Relaxed structures: Fm-3m GeTe(110) on Ama2 Sr2SnS4(100)

3 cells of GeTe(110) on 2 of Sr2SnS4(100), with [1-1-2] along [001]; the film is strained by +0.3% and −0.1% in the plane and −0.1% along its normal. The learned potential PET-MAD placed the film on the substrate, for up to three pairs of terminations. DFT then relaxed up to 6 Å on each side of the interface, with the rest of the substrate held and the rest of the film rigid, and the same atoms of each slab alone.

The interface (33 Ge, 32 S, 8 Sn, 16 Sr and 33 Te atoms), relaxed in r2SCAN+rVV10:
122
Lattice="4.1895 5.9473 0 -8.4424 5.9473 0 0 0 56" pbc="T T F"
Sr -4.183 11.736 6.999
S 1.395 6.453 7.175
S -5.47 6.173 7.289
S -2.026 7.355 8.832
Sn -4.41 7.521 8.972
S 0.215 1.629 9.116
Sn -2.212 1.814 9.093
S -2.569 4.146 9.066
S -4.806 9.914 9.102
Sr 0.517 4.479 9.244
Sr -5.493 4.103 9.499
S -5.092 6.593 11.106
S 1.192 6.664 11.099
Sr -2.135 6.019 11.535
Sr 0.012 0.019 11.571
S -0.506 3.337 12.132
S -2.632 9.284 12.132
Sr -2.451 2.074 14.082
Sn -5.993 4.462 14.082
Sn 0.323 4.461 14.082
S -3.642 4.895 14.082
S 2.674 4.895 14.082
S -7.079 6.631 14.082
S -0.763 6.631 14.082
Sr -4.577 8.021 14.082
S -0.506 3.337 16.032
S -2.632 9.284 16.032
Sr -2.129 5.944 16.58
Sr 4.187 5.943 16.58
S -5.13 6.594 17.129
S 1.186 6.594 17.129
S 0.185 1.514 19.079
Sn -2.224 1.807 19.079
S -2.607 4.166 19.079
Sr -5.664 4.338 19.079
Sr 0.652 4.338 19.079
S -1.941 7.461 19.079
Sn -4.35 7.754 19.079
S -4.733 10.113 19.079
S -5.141 6.576 21.016
S 1.183 6.585 21.032
Sr -8.38 5.97 21.599
Sr -2.059 5.973 21.617
S -2.595 9.267 21.994
S -0.485 3.313 22.083
Sr -4.802 8.095 23.661
Sr -2.432 1.944 23.916
Sn -6.07 4.4 24.031
S -3.697 4.768 23.956
S 2.674 4.9 24.026
Sn 0.373 4.365 24.072
S -7.111 6.524 24.239
S -0.731 6.505 24.27
S -2.875 8.994 25.765
S -0.432 2.943 25.877
Sr -2.604 5.93 26.389
Te 1.852 5.309 27.88
Ge -7.76 6.33 27.942
Te -5.223 7.288 27.93
Te -3.817 3.295 27.976
Ge -0.577 4.205 27.989
Ge -2.195 8.542 28.185
Te -0.251 2.249 29.848
Ge 1.224 7.212 29.838
Ge -5.794 9.36 29.852
Ge -4.34 5.37 29.953
Te -3.154 10.382 29.974
Te -1.691 6.308 30.141
Te -3.815 3.328 32.194
Ge -0.833 4.438 32.199
Te 1.794 5.297 32.168
Te -5.236 7.312 32.185
Ge -2.185 8.254 32.187
Ge -7.804 6.361 32.338
Te -0.296 2.335 34.242
Ge -4.518 5.309 34.242
Te -1.714 6.3 34.242
Ge 1.089 7.291 34.242
Ge -5.935 9.274 34.242
Te -3.132 10.265 34.242
Te -3.809 3.326 36.342
Ge -1.005 4.318 36.342
Te 1.798 5.309 36.342
Ge -8.03 6.3 36.342
Te -5.226 7.291 36.342
Ge -2.423 8.282 36.342
Te -0.296 2.335 38.443
Ge -4.518 5.309 38.443
Te -1.714 6.3 38.443
Ge 1.089 7.291 38.443
Ge -5.935 9.274 38.443
Te -3.132 10.265 38.443
Te -3.809 3.326 40.544
Ge -1.005 4.318 40.544
Te 1.798 5.309 40.544
Ge -8.03 6.3 40.544
Te -5.226 7.291 40.544
Ge -2.423 8.282 40.544
Te -0.296 2.335 42.644
Ge -4.518 5.309 42.644
Te -1.714 6.3 42.644
Ge 1.089 7.291 42.644
Ge -5.935 9.274 42.644
Te -3.132 10.265 42.644
Ge -1.181 4.259 44.582
Ge -8.206 6.242 44.582
Ge -2.599 8.224 44.582
Te -3.772 3.342 44.668
Te 1.836 5.324 44.668
Te -5.189 7.306 44.668
Te -0.348 2.313 46.89
Te -1.766 6.278 46.89
Te -3.183 10.243 46.89
Ge -4.477 5.319 47.136
Ge 1.13 7.301 47.136
Ge -5.895 9.284 47.136
Ge -0.886 4.355 48.72
Ge -7.911 6.337 48.72
Ge -2.304 8.32 48.72
Te -3.919 3.286 49.014
Te 1.688 5.269 49.014
Te -5.337 7.251 49.014

The strained slab of Fm-3m GeTe(110) alone (33 Ge and 33 Te atoms), relaxed in r2SCAN+rVV10:
66
Lattice="4.1895 5.9473 0 -8.4424 5.9473 0 0 0 34.56" pbc="T T F"
Te -3.698 3.36 6.749
Te 1.909 5.342 6.749
Te -5.116 7.325 6.748
Ge -1.16 4.256 7.002
Ge -8.185 6.239 7.002
Ge -2.578 8.221 7.002
Ge -4.549 5.304 8.616
Ge 1.058 7.287 8.616
Ge -5.966 9.269 8.616
Te -0.202 2.356 8.836
Te -1.62 6.321 8.836
Te -3.037 10.285 8.836
Te -3.731 3.343 11.018
Te 1.876 5.325 11.018
Te -5.148 7.308 11.019
Ge -1.176 4.263 11.114
Ge -8.201 6.245 11.114
Ge -2.593 8.227 11.114
Te -0.25 2.348 13.064
Ge -4.471 5.321 13.064
Te -1.667 6.312 13.064
Ge 1.136 7.303 13.064
Ge -5.888 9.286 13.064
Te -3.085 10.277 13.064
Te -3.762 3.339 15.165
Ge -0.959 4.33 15.165
Te 1.845 5.321 15.165
Ge -7.983 6.312 15.165
Te -5.18 7.303 15.165
Ge -2.376 8.295 15.165
Te -0.25 2.348 17.266
Ge -4.471 5.321 17.266
Te -1.667 6.312 17.266
Ge 1.136 7.303 17.266
Ge -5.888 9.286 17.266
Te -3.085 10.277 17.266
Te -3.762 3.339 19.366
Ge -0.959 4.33 19.366
Te 1.845 5.321 19.366
Ge -7.983 6.312 19.366
Te -5.18 7.303 19.366
Ge -2.376 8.295 19.366
Te -0.25 2.348 21.467
Ge -4.471 5.321 21.467
Te -1.667 6.312 21.467
Ge 1.136 7.303 21.467
Ge -5.888 9.286 21.467
Te -3.085 10.277 21.467
Ge -1.135 4.271 23.405
Ge -8.159 6.254 23.405
Ge -2.552 8.236 23.405
Te -3.725 3.354 23.49
Te 1.882 5.336 23.49
Te -5.143 7.319 23.49
Te -0.301 2.325 25.712
Te -1.719 6.29 25.712
Te -3.137 10.255 25.712
Ge -4.43 5.331 25.959
Ge 1.177 7.313 25.959
Ge -5.848 9.296 25.959
Ge -0.84 4.367 27.543
Ge -7.864 6.35 27.543
Ge -2.257 8.332 27.543
Te -3.872 3.298 27.836
Te 1.735 5.281 27.836
Te -5.29 7.263 27.836
